Relaxed structures from a DFT study of one Pt atom on free-standing pristine monolayer 1T-PtSe2

They can include metastable forms and reference structures, such as a clean host or a free molecule. Learned potentials proposed many of the starting structures, and made any amorphous part.

A slab (Pt17Se32), relaxed in r2SCAN+rVV10:
49
Lattice="14.737 0 0 -7.3685 12.7626 0 0 0 17" pbc="T T F"
Se 4.586 2.65 6.413
Se 8.294 2.656 6.403
Se 11.962 2.657 6.447
Se -0.922 5.849 6.444
Se 2.75 5.857 6.429
Se 6.444 5.858 6.403
Se 10.141 5.857 6.426
Se -2.766 9.043 6.443
Se 0.921 9.042 6.444
Se 8.28 9.035 6.447
Se -0.923 12.219 6.428
Se 6.443 12.231 6.43
Se 0.93 2.655 6.453
Se 4.611 9.038 6.452
Se -4.607 12.244 6.453
Se 2.762 12.24 6.452
Pt 6.444 1.605 7.719
Pt 4.61 4.782 7.72
Pt 8.281 4.783 7.719
Pt -0.925 1.6 7.761
Pt 2.769 1.601 7.794
Pt 10.124 1.6 7.785
Pt 0.921 4.788 7.769
Pt 11.97 4.788 7.766
Pt -0.923 7.978 7.769
Pt 2.762 7.976 7.768
Pt 6.445 7.971 7.785
Pt 10.129 7.976 7.766
Pt -6.447 11.165 7.76
Pt -2.764 11.17 7.768
Pt 0.918 11.17 7.768
Pt 4.6 11.167 7.767
Se 6.446 3.724 9.046
Se 0.823 0.477 9.143
Se 4.621 0.538 9.093
Se 8.271 0.541 9.086
Se 12.052 0.489 9.144
Se -0.924 3.722 9.097
Se 2.774 3.737 9.093
Se 10.115 3.735 9.086
Se -2.766 6.914 9.094
Se 0.919 6.914 9.095
Se 4.602 6.896 9.086
Se 8.29 6.896 9.086
Se -4.609 10.105 9.096
Se -0.923 10.106 9.095
Se 2.761 10.105 9.099
Se 6.447 10.197 9.143
Pt 6.471 12.246 10.597

A slab (Pt17Se32), relaxed in r2SCAN+rVV10:
49
Lattice="14.737 0 0 -7.3685 12.7626 0 0 0 17" pbc="T T F"
Se 0.967 2.687 6.497
Se 4.604 2.659 6.536
Se 8.287 2.66 6.537
Se 11.923 2.686 6.497
Se 2.761 5.852 6.533
Se 6.447 5.852 6.527
Se 10.128 5.852 6.536
Se -2.765 9.042 6.547
Se 0.917 9.042 6.546
Se 4.603 9.044 6.537
Se 8.288 9.042 6.539
Se -0.923 12.231 6.547
Se 6.445 12.177 6.499
Se -0.923 5.834 6.564
Se -4.622 12.24 6.565
Se 2.775 12.24 6.564
Pt -0.923 1.597 7.701
Pt 2.768 1.612 7.878
Pt 6.445 1.604 7.859
Pt 10.123 1.612 7.878
Pt 0.935 4.785 7.877
Pt 4.606 4.789 7.853
Pt 8.284 4.789 7.856
Pt 11.955 4.784 7.875
Pt -0.923 7.975 7.875
Pt 2.767 7.975 7.857
Pt 6.445 7.975 7.856
Pt 10.124 7.975 7.86
Pt -2.768 11.17 7.875
Pt 0.921 11.17 7.874
Pt 4.614 11.155 7.879
Pt 8.277 11.155 7.878
Se 0.898 0.545 9.209
Se 4.608 0.537 9.202
Se 8.282 0.536 9.203
Se 11.989 0.544 9.212
Se -0.924 3.692 9.202
Se 2.773 3.73 9.206
Se 6.444 3.729 9.185
Se 10.12 3.729 9.208
Se -2.771 6.915 9.201
Se 0.925 6.917 9.199
Se 4.606 6.911 9.184
Se 8.283 6.912 9.186
Se -4.607 10.099 9.203
Se -0.923 10.105 9.196
Se 2.761 10.098 9.202
Se 6.446 10.093 9.21
Pt 13.809 1.578 10.503

A slab (Pt17Se32), relaxed in r2SCAN+rVV10:
49
Lattice="14.737 0 0 -7.3685 12.7626 0 0 0 17" pbc="T T F"
Se 0.975 2.706 6.608
Se 4.637 2.69 6.639
Se 2.826 5.867 6.622
Se 8.367 2.666 6.738
Se -0.931 5.844 6.706
Se 6.503 5.864 6.711
Se -2.765 9.04 6.734
Se 0.919 9.05 6.708
Se 4.655 9.076 6.73
Se -4.621 12.223 6.727
Se -0.918 12.221 6.711
Se 10.165 5.838 6.758
Se 8.304 9.064 6.773
Se 2.763 12.237 6.829
Se 12.015 2.563 6.905
Se 6.409 12.25 6.881
Pt 2.808 1.638 7.985
Pt 6.45 1.608 8
Pt 0.967 4.814 7.968
Pt 4.643 4.803 7.992
Pt -0.917 7.971 8.039
Pt 2.775 7.968 8.001
Pt -2.766 11.171 8.05
Pt -0.725 1.66 8.072
Pt -2.732 4.766 8.095
Pt 8.323 4.788 8.072
Pt -4.586 7.973 8.076
Pt 6.47 7.984 8.07
Pt -6.443 11.16 8.119
Pt 0.897 11.153 8.079
Pt 10.11 1.58 8.191
Pt 4.552 11.138 8.185
Se 4.614 0.568 9.329
Se 2.797 3.752 9.301
Se 0.951 6.905 9.325
Se 4.609 6.905 9.343
Se 8.177 0.525 9.416
Se 6.454 3.722 9.35
Se -0.819 3.769 9.383
Se -2.737 6.907 9.388
Se 8.305 6.91 9.403
Se 2.696 10.004 9.409
Se -4.578 10.098 9.407
Se -0.943 10.088 9.382
Se 1.027 0.521 9.454
Se 10.149 3.738 9.452
Se 6.449 10.099 9.452
Se 11.331 0.157 9.899
Pt 13.474 0.718 10.392

A slab (Pt17Se32), relaxed in r2SCAN+rVV10:
49
Lattice="14.737 0 0 -7.3685 12.7626 0 0 0 17" pbc="T T F"
Se 0.918 2.675 6.127
Se 4.627 2.674 6.134
Se 8.287 2.66 6.147
Se 11.949 2.673 6.136
Se 6.445 5.851 6.148
Se 10.13 5.851 6.148
Se 8.287 9.014 6.136
Se -4.595 12.224 6.127
Se 6.432 12.224 6.127
Se -0.922 5.853 6.157
Se 2.76 5.853 6.156
Se -2.763 9.041 6.157
Se 0.919 9.041 6.159
Se 4.601 9.041 6.157
Se -0.922 12.23 6.156
Se 2.76 12.23 6.156
Pt 2.78 1.607 7.449
Pt 6.448 1.598 7.474
Pt 10.126 1.598 7.475
Pt 13.795 1.607 7.452
Pt 0.919 4.786 7.482
Pt 4.606 4.789 7.475
Pt 8.287 4.787 7.473
Pt 11.968 4.789 7.475
Pt -0.923 7.978 7.485
Pt 2.761 7.978 7.485
Pt 6.445 7.974 7.475
Pt 10.129 7.974 7.475
Pt 8.287 11.146 7.451
Pt -2.766 11.169 7.482
Pt 0.919 11.168 7.485
Pt 4.604 11.169 7.482
Se 0.92 0.533 8.684
Se 4.594 0.542 8.8
Se 8.287 0.534 8.808
Se 11.98 0.541 8.801
Se -0.926 3.712 8.801
Se 2.764 3.711 8.8
Se 6.447 3.725 8.802
Se 10.127 3.725 8.802
Se -2.766 6.913 8.809
Se 0.919 6.911 8.812
Se 4.604 6.913 8.808
Se 8.287 6.911 8.802
Se -4.619 10.108 8.801
Se -0.926 10.107 8.812
Se 2.764 10.107 8.812
Se 6.457 10.108 8.801
Pt 0.931 0.536 10.873

A slab (Pt17Se32), relaxed in r2SCAN+rVV10:
49
Lattice="14.737 0 0 -7.3685 12.7626 0 0 0 17" pbc="T T F"
Se 8.261 2.698 6.643
Se 11.921 2.717 6.609
Se 10.071 5.877 6.626
Se 4.531 2.675 6.742
Se -0.909 5.853 6.709
Se 6.394 5.873 6.715
Se 0.925 9.05 6.738
Se -2.759 9.059 6.713
Se 8.243 9.085 6.735
Se -0.922 12.23 6.715
Se 2.782 12.231 6.73
Se 2.733 5.846 6.762
Se 4.594 9.072 6.777
Se -4.602 12.245 6.834
Se 0.883 2.571 6.908
Se 6.489 12.258 6.884
Pt 6.448 1.617 8.004
Pt 10.091 1.648 7.987
Pt 8.255 4.812 7.996
Pt 11.931 4.824 7.971
Pt -0.922 7.98 8.043
Pt 10.122 7.977 8.005
Pt 13.621 1.669 8.072
Pt 0.893 4.774 8.097
Pt 4.575 4.797 8.076
Pt 2.746 7.981 8.08
Pt 6.428 7.993 8.075
Pt -2.736 11.162 8.084
Pt 0.927 11.18 8.053
Pt 4.604 11.169 8.122
Pt 2.787 1.588 8.195
Pt -6.392 11.148 8.19
Se 8.285 0.577 9.332
Se 10.102 3.761 9.304
Se -2.79 6.914 9.329
Se 8.289 6.913 9.348
Se 4.72 0.534 9.42
Se 6.444 3.731 9.354
Se -1.02 3.777 9.385
Se 0.898 6.915 9.391
Se 4.592 6.919 9.407
Se -4.536 10.013 9.414
Se -0.896 10.097 9.386
Se 2.739 10.106 9.41
Se 11.868 0.527 9.46
Se 2.748 3.747 9.455
Se 6.449 10.108 9.456
Se 1.566 0.166 9.905
Pt 14.158 0.73 10.391

A slab (Pt17Se32), relaxed in r2SCAN+rVV10:
49
Lattice="14.737 0 0 -7.3685 12.7626 0 0 0 17" pbc="T T F"
Se 8.287 2.679 6.608
Se 6.496 5.9 6.618
Se 4.581 9.021 6.641
Se 8.335 9.002 6.613
Se 2.708 12.222 6.643
Se 4.554 2.622 6.657
Se 12.016 2.633 6.73
Se -0.916 5.803 6.746
Se 2.711 5.822 6.685
Se 10.146 5.83 6.65
Se -2.771 9.048 6.712
Se 0.886 9.014 6.685
Se -0.982 12.209 6.686
Se 6.408 12.202 6.699
Se 0.916 2.55 6.916
Se -4.691 12.292 6.894
Pt 4.62 4.813 7.943
Pt 6.472 7.983 7.945
Pt 6.447 1.593 7.967
Pt 10.096 1.587 7.98
Pt 8.289 4.783 7.963
Pt -0.935 7.96 8.036
Pt 2.741 7.957 7.994
Pt 10.136 7.958 8.002
Pt 8.225 11.046 7.99
Pt 4.521 11.138 7.98
Pt 0.875 11.153 7.992
Pt 13.735 1.501 8.128
Pt 0.91 4.754 8.094
Pt 11.982 4.75 8.053
Pt -2.798 11.171 8.071
Pt 2.825 1.655 8.229
Se 8.266 0.534 9.294
Se 6.447 3.731 9.274
Se 10.093 3.702 9.323
Se 4.635 6.925 9.276
Se 8.281 6.91 9.304
Se 2.708 10.082 9.315
Se 4.708 0.534 9.41
Se 11.865 0.456 9.365
Se -0.931 3.652 9.432
Se 2.85 3.848 9.394
Se -2.781 6.888 9.355
Se 0.916 6.915 9.361
Se -4.663 10.073 9.37
Se -0.939 10.092 9.352
Se 6.304 10.169 9.439
Pt 7.35 12.513 9.898
Se 1.542 1.339 10.392

A slab (Pt17Se32), relaxed in r2SCAN+rVV10:
49
Lattice="14.737 0 0 -7.3685 12.7626 0 0 0 17" pbc="T T F"
Se 11.706 2.747 6.249
Se 0.946 2.643 6.342
Se 10.082 5.835 6.348
Se 4.602 2.685 6.395
Se 8.293 2.669 6.419
Se -0.96 5.86 6.358
Se 2.743 5.873 6.377
Se 6.424 5.873 6.397
Se -2.789 9.063 6.407
Se 0.887 9.068 6.409
Se 4.579 9.057 6.406
Se 8.253 9.051 6.399
Se -4.632 12.22 6.427
Se 2.717 12.243 6.427
Se 6.451 12.208 6.372
Se -0.989 12.265 6.474
Pt 13.817 1.591 7.563
Pt 2.765 1.6 7.698
Pt 6.426 1.656 7.747
Pt 0.893 4.784 7.668
Pt 4.57 4.807 7.722
Pt 8.266 4.798 7.715
Pt 11.93 4.78 7.673
Pt -0.952 7.977 7.718
Pt 2.732 7.993 7.721
Pt 6.421 8.003 7.738
Pt 10.099 7.974 7.696
Pt 4.585 11.184 7.718
Pt 8.269 11.172 7.735
Pt 10.097 1.601 7.757
Pt -2.825 11.151 7.792
Pt 0.877 11.181 7.76
Se -0.94 3.665 8.945
Se 12.029 0.574 8.987
Se 2.712 3.717 9.019
Se -2.795 6.896 9.022
Se 0.888 6.897 9.025
Se 4.572 6.93 9.049
Se 8.271 6.916 9.037
Se 8.232 0.546 9.103
Se 10.113 3.745 9.052
Se 6.411 3.757 9.067
Se -4.656 10.061 9.072
Se -0.953 10.084 9.086
Se 2.737 10.118 9.06
Se 6.426 10.148 9.063
Se 4.417 0.431 9.247
Pt 0.853 0.613 9.167
Se 2.534 0.193 10.751

A slab (Pt17Se32), relaxed in r2SCAN+rVV10:
49
Lattice="14.737 0 0 -7.3685 12.7626 0 0 0 17" pbc="T T F"
Se 13.835 0.322 6.358
Se 1.458 2.814 7.422
Se 11.475 2.811 7.425
Pt -0.902 2.461 7.572
Se -0.904 5.906 7.578
Se 2.914 5.893 7.737
Se 10.016 5.891 7.736
Se 6.464 5.807 7.849
Se -2.778 9.038 7.791
Se 0.969 9.037 7.791
Se 4.66 2.568 7.892
Se 8.269 2.567 7.892
Se 4.679 9.056 7.912
Se 8.249 9.055 7.909
Se -4.669 12.135 7.909
Se 2.861 12.134 7.912
Se -0.905 12.201 7.892
Pt 13.83 0.134 8.68
Pt 1.018 4.802 8.883
Pt 11.911 4.801 8.884
Pt -0.904 7.95 9.048
Pt 2.736 1.546 9.147
Pt 10.192 1.545 9.148
Pt 2.795 7.946 9.14
Pt 10.133 7.946 9.139
Pt 4.632 4.738 9.157
Pt 8.297 4.737 9.156
Pt 6.464 7.914 9.222
Pt -2.764 11.116 9.184
Pt 0.955 11.116 9.185
Pt 6.464 1.53 9.259
Pt 4.617 11.064 9.359
Pt 8.311 11.064 9.355
Se -0.903 3.556 9.861
Se 2.709 3.721 10.387
Se 10.219 3.72 10.387
Se -2.706 6.83 10.356
Se 0.897 6.83 10.356
Se 0.841 0.5 10.456
Se 12.084 0.499 10.46
Se 6.465 3.681 10.537
Se 4.598 6.847 10.501
Se 8.331 6.846 10.5
Se -4.523 9.997 10.545
Se -0.905 10.021 10.483
Se 2.712 9.996 10.548
Se 4.546 0.461 10.554
Se 8.38 0.462 10.554
Se 6.465 9.982 10.642

A slab (Pt17Se32), relaxed in r2SCAN+rVV10:
49
Lattice="14.737 0 0 -7.3685 12.7626 0 0 0 17" pbc="T T F"
Se 4.855 12.579 6.248
Se 2.972 12.337 7.749
Pt 6.535 12.156 7.831
Se 0.963 2.622 7.938
Se 4.652 2.651 7.942
Se 8.341 2.684 7.914
Se 12.045 2.708 7.927
Se -2.724 9.024 7.949
Se 0.978 9.013 7.935
Se -0.842 12.223 7.9
Se 2.817 5.839 7.952
Se -0.881 5.853 7.963
Se 6.501 5.87 7.976
Se 10.184 5.873 7.978
Se 4.676 9.05 7.98
Se -4.639 12.195 8.013
Se 8.33 9.102 8.055
Pt 6.512 1.587 9.241
Pt 10.214 1.617 9.205
Pt -2.708 11.169 9.244
Pt -0.88 1.596 9.264
Pt 2.803 1.585 9.283
Pt -2.71 4.795 9.304
Pt 0.968 4.766 9.264
Pt 4.657 4.776 9.28
Pt 8.341 4.791 9.282
Pt -4.541 7.988 9.328
Pt -0.877 7.97 9.286
Pt 2.819 7.962 9.279
Pt 6.496 7.984 9.331
Pt 0.962 11.113 9.257
Pt 4.624 11.168 9.299
Pt -6.428 11.177 9.436
Se 8.378 0.505 10.527
Se 4.671 0.525 10.574
Se 12.021 0.548 10.571
Se 0.937 0.56 10.628
Se -0.865 3.717 10.601
Se 2.81 3.712 10.595
Se 6.502 3.701 10.592
Se 10.178 3.704 10.592
Se 0.965 6.896 10.604
Se 4.646 6.895 10.624
Se 8.349 6.908 10.642
Se -0.906 10.099 10.583
Se 2.788 10.084 10.606
Se -2.693 6.933 10.653
Se 6.443 10.125 10.657
Se -4.316 10.021 10.752

A slab (Pt17Se32), relaxed in r2SCAN+rVV10:
49
Lattice="14.737 0 0 -7.3685 12.7626 0 0 0 17" pbc="T T F"
Se 2.782 5.749 6.446
Se 4.699 9.069 6.446
Se -4.506 12.169 6.36
Se 0.899 2.561 6.541
Se 4.726 2.662 6.455
Se 6.514 5.807 6.518
Se 8.344 8.928 6.454
Se -2.724 8.985 6.5
Se 0.951 9.019 6.463
Se -0.857 12.218 6.5
Se 6.519 12.294 6.541
Se 8.376 2.652 6.644
Se -0.959 5.787 6.612
Se 10.178 5.773 6.644
Se 2.795 12.29 6.612
Se 12.112 2.575 7.133
Pt 2.85 1.547 7.645
Pt -6.365 11.11 7.645
Pt 2.815 7.943 7.741
Pt 4.636 4.744 7.816
Pt -0.879 7.96 7.843
Pt 6.495 7.965 7.816
Pt -2.714 11.135 7.779
Pt 0.953 11.134 7.843
Pt 6.461 1.566 7.862
Pt 0.937 4.723 7.853
Pt -4.576 7.974 7.862
Pt 4.665 11.18 7.853
Pt 8.308 4.772 7.951
Pt 10.073 1.533 8.115
Pt -2.742 4.862 8.115
Pt 0.339 0.864 8.319
Se 4.558 0.489 9.091
Se 2.801 3.604 9.09
Se 1.013 6.9 9.108
Se 4.626 6.898 9.109
Se 2.818 10.025 9.108
Se 6.565 10.125 9.09
Se -4.595 10.16 9.091
Se 6.429 3.693 9.209
Se 8.302 6.938 9.209
Se -0.889 10.082 9.151
Se 8.182 0.437 9.263
Se -2.738 7.048 9.263
Pt 13.059 2.028 9.426
Se 10.079 3.749 9.42
Se 11.576 0.159 9.576
Se -0.801 4.247 9.576
Se 0.176 0.961 10.64
